Tetragonal FePd6Ni from first principles

The starting structure is a guess, made by putting other elements into another crystal's structure, and relaxing or resizing it with learned potentials.

PBEsol: plane-wave DFT (Quantum ESPRESSO), gave the structure
MACE-MPA-0: machine-learned potential, relaxed for itself
TM: meta-GGA DFT (VASP), at the PBEsol geometry

Computing times, on virtual CPUs of a shared AMD EPYC server
Method | k-points | One run
PBEsol (Quantum ESPRESSO) | 11×11×5 | 6.8 min on 8 CPUs
TM (VASP) | 11×11×5 | not given
MACE-MPA-0 | n/a | under 1 s on 1 CPU
PBEsol+DMFT (w2dynamics) | 10×10×6 | not given
One run is the wall time to compute the 8-atom cell from scratch, at fixed geometry with those k-points, plus any analysis of its bands, orbitals and charges, which differs between methods. DMFT's k-points and times are for primitive cells, which can have fewer atoms, and one run covers its bands and all the iterations of its loop.

TM is Tao and Mo's meta-GGA, which comes from an expansion of the density matrix. The density of states is a broadened average over interpolated bands, and can be 20% or more from the value at the Fermi level itself. Bulk FePd6Ni was computed with parallel spins. At its relaxed geometry under PBEsol, one antiparallel start ends about 75 meV per magnetic atom higher, and no other order was tried.

Tetragonal, P4/mmm (No. 123), with a = 3.814 Å, c = 7.612 Å
Fe 1a (0, 0, 0)
Ni 1b (0, 0, 1/2)
Pd 1c (1/2, 1/2, 0), 1d (1/2, 1/2, 1/2), 4i (0, 1/2, 0.250)

Property | PBEsol | MACE-MPA-0 | TM
Formation energy (eV/atom) | −0.036 | −0.043 | n/a
Spin moment per atom (μB) | 0.71 | n/a | 0.74
Volume per atom (Å³) | 13.84 | 14.57 | n/a
Bulk modulus (GPa) | n/a | 167 | n/a
Density of states at E_F (states/eV per atom) | 1.29 | n/a | 1.13

It has no band gap in PBEsol, and the states at the Fermi level are mainly Pd d and Ni d. Dynamical mean-field theory (PBEsol+DMFT in w2dynamics; U = 6.6 eV and J = 0.82 eV on Fe d; U = 8.5 eV and J = 0.93 eV on Ni d; U = 5.1 eV and J = 0.7 eV on Pd d) describes the paramagnet at 600 K. Such results depend on U and J. The paramagnet is a metal whose carriers scatter strongly off the large moments of Fe, so no mass enhancement is given. It has unscreened d moments of up to 3.0 μB.

At 0 K, MACE-MPA-0 finds no imaginary vibration in a supercell of 32 atoms.